Relaxed crystal structures

Ge5Se4S (C2/m), relaxed in r2SCAN+rVV10:
{"group": "C2/m", "cell": {"a": 13.007, "b": 3.929, "c": 9.616, "beta": 119.5}, "sites": [["Ge", "2a", 0, 0, 0], ["Ge", "4i", 0.1967, 0, 0.7943], ["Ge", "4i", 0.4029, 0, 0.5956], ["Se", "4i", 0.1981, 0, 0.3026], ["Se", "4i", 0.3979, 0, 0.0982], ["S", "2c", 0, 0, 0.5]]}

SrGe2S2 (P-3m1), relaxed in r2SCAN+rVV10:
{"group": "P-3m1", "cell": {"a": 4.263, "c": 8.326}, "sites": [["Sr", "1a", 0, 0, 0], ["S", "2d", "1/3", "2/3", 0.1906], ["Ge", "2d", "1/3", "2/3", 0.4587]]}

CaGe2S2 (P-3m1), relaxed in r2SCAN+rVV10:
{"group": "P-3m1", "cell": {"a": 4.142, "c": 8.085}, "sites": [["Ca", "1a", 0, 0, 0], ["S", "2d", "1/3", "2/3", 0.1795], ["Ge", "2d", "1/3", "2/3", 0.4554]]}

CaGeSBr (P-3m1), relaxed in r2SCAN+rVV10:
{"group": "P-3m1", "cell": {"a": 4.161, "c": 14.388}, "sites": [["Br", "2d", "2/3", "1/3", 0.109], ["Ca", "2c", 0, 0, 0.2199], ["S", "2d", "1/3", "2/3", 0.3201], ["Ge", "2d", "1/3", "2/3", 0.4751]]}

CaGeSI (P-3m1), relaxed in r2SCAN+rVV10:
{"group": "P-3m1", "cell": {"a": 4.238, "c": 15.2}, "sites": [["I", "2d", "2/3", "1/3", 0.1142], ["Ca", "2c", 0, 0, 0.2385], ["S", "2d", "1/3", "2/3", 0.3299], ["Ge", "2d", "1/3", "2/3", 0.477]]}

NaGeS (P-3m1), relaxed in r2SCAN+rVV10:
{"group": "P-3m1", "cell": {"a": 4.417, "c": 8.637}, "sites": [["Na", "2d", "2/3", "1/3", 0.1322], ["S", "2d", "1/3", "2/3", 0.1996], ["Ge", "2d", "1/3", "2/3", 0.4575]]}

SrGeSF (R-3m), relaxed in r2SCAN+rVV10:
{"group": "R-3m", "cell": {"a": 4.175, "c": 35.261}, "sites": [["Sr", "6c", 0, 0, 0.3805], ["F", "6c", 0, 0, 0.3103], ["S", "6c", 0, 0, 0.0935], ["Ge", "6c", 0, 0, 0.1566]]}

CaGe2S2 (P-3m1), relaxed in PBEsol:
{"group": "P-3m1", "cell": {"a": 4.161, "c": 8.016}, "sites": [["Ca", "1a", 0, 0, 0], ["S", "2d", "1/3", "2/3", 0.1762], ["Ge", "2d", "1/3", "2/3", 0.4553]]}

CaGe2S2 (R-3m), relaxed in r2SCAN+rVV10:
{"group": "R-3m", "cell": {"a": 4.137, "c": 24.301}, "sites": [["Ca", "3a", 0, 0, 0], ["S", "6c", 0, 0, 0.2735], ["Ge", "6c", 0, 0, 0.1818]]}

CaGe2S2 (P-3m1), relaxed in r2SCAN+rVV10:
{"group": "P-3m1", "cell": {"a": 4.008, "c": 24.158}, "sites": [["Ca", "1a", 0, 0, 0], ["S", "2d", "1/3", "2/3", 0.0676], ["Ge", "2d", "2/3", "1/3", 0.1311], ["S", "2c", 0, 0, 0.1946], ["Ca", "2d", "1/3", "2/3", 0.2626], ["S", "2d", "2/3", "1/3", 0.3247], ["Ge", "2d", "2/3", "1/3", 0.4167], ["Ge", "2c", 0, 0, 0.4494]]}
